Relaxed structures: In0.5Ga0.5As/In0.5Al0.5As on In0.375Al0.625As(001)

Each layer is strained to the substrate's lattice, and an alloy is one quasirandom cell.

A superlattice of the two layers (Al12As48Ga12In24), relaxed in r2SCAN:
96
Lattice="8.235 0 0 0 8.235 0 0 0 35.4825" pbc="T T T"
Ga 4.147 4.148 0.684
Ga 8.197 4.157 0.656
Ga 4.158 8.194 0.686
In 8.203 8.2 0.701
As 2.05 4.144 1.984
As 6.175 4.199 2.1
As 2.175 8.221 2.102
As 6.066 8.141 2.219
In 2.104 2.105 3.622
Ga 6.134 6.13 3.625
In 6.141 2.092 3.662
In 2.093 6.14 3.655
As 8.118 6.173 5.052
As 0.016 2.052 5.17
As 4.229 6.069 5.175
As 4.112 2.169 5.293
Ga 4.159 4.157 6.71
In 8.201 4.152 6.697
In 4.153 8.201 6.707
In 8.192 8.191 6.704
As 2.164 4.225 8.129
As 6.075 4.12 8.243
As 2.054 8.125 8.243
As 6.173 0.006 8.357
In 2.091 2.092 9.657
Ga 6.136 2.097 9.676
Ga 2.098 6.138 9.651
Ga 6.146 6.146 9.663
As 0.005 6.069 10.978
As 8.129 2.17 11.085
As 4.121 6.176 11.088
As 4.218 2.05 11.195
Ga 4.144 4.147 12.503
Ga 8.196 4.156 12.507
Ga 4.158 8.196 12.535
In 8.205 8.203 12.5
As 2.063 4.113 13.82
As 2.153 0.011 13.928
As 6.157 4.224 13.93
As 6.092 8.123 14.039
In 2.101 2.098 15.486
In 6.143 2.089 15.456
In 2.09 6.144 15.453
Ga 6.135 6.137 15.474
As 8.139 6.078 16.892
As 8.221 2.151 17.013
As 4.205 6.161 17.007
As 4.142 2.064 17.127
Al 4.149 4.146 18.428
Al 8.197 4.15 18.402
Al 4.154 8.199 18.421
In 8.195 8.195 18.439
As 2.051 4.146 19.717
As 6.178 4.215 19.837
As 2.172 8.217 19.836
As 6.055 8.14 19.957
In 2.099 2.102 21.358
In 6.142 2.097 21.391
In 2.096 6.141 21.399
Al 6.144 6.14 21.371
As 8.123 6.174 22.798
As 0.012 2.057 22.909
As 4.239 6.06 22.914
As 4.111 2.166 23.025
Al 4.15 4.149 24.444
In 8.198 4.151 24.446
In 4.152 8.198 24.44
In 8.196 8.197 24.444
As 2.165 4.234 25.871
As 6.062 4.119 25.985
As 2.057 8.13 25.985
As 6.173 0.003 26.098
In 2.096 2.097 27.4
Al 6.143 2.092 27.404
Al 2.092 6.146 27.393
Al 6.145 6.148 27.399
As 0.001 6.059 28.711
As 8.127 2.172 28.823
As 4.118 6.18 28.825
As 4.232 2.055 28.936
Al 4.145 4.149 30.241
In 8.2 8.2 30.236
Al 8.201 4.151 30.251
Al 4.149 8.203 30.266
As 2.066 4.112 31.55
As 2.151 0.012 31.664
As 6.161 4.238 31.66
As 6.079 8.123 31.776
In 2.098 2.1 33.225
In 6.147 2.097 33.186
In 2.093 6.143 33.193
Al 6.145 6.142 33.214
As 8.143 6.09 34.631
As 8.219 2.151 34.749
As 4.212 6.161 34.738
As 4.146 2.063 34.854
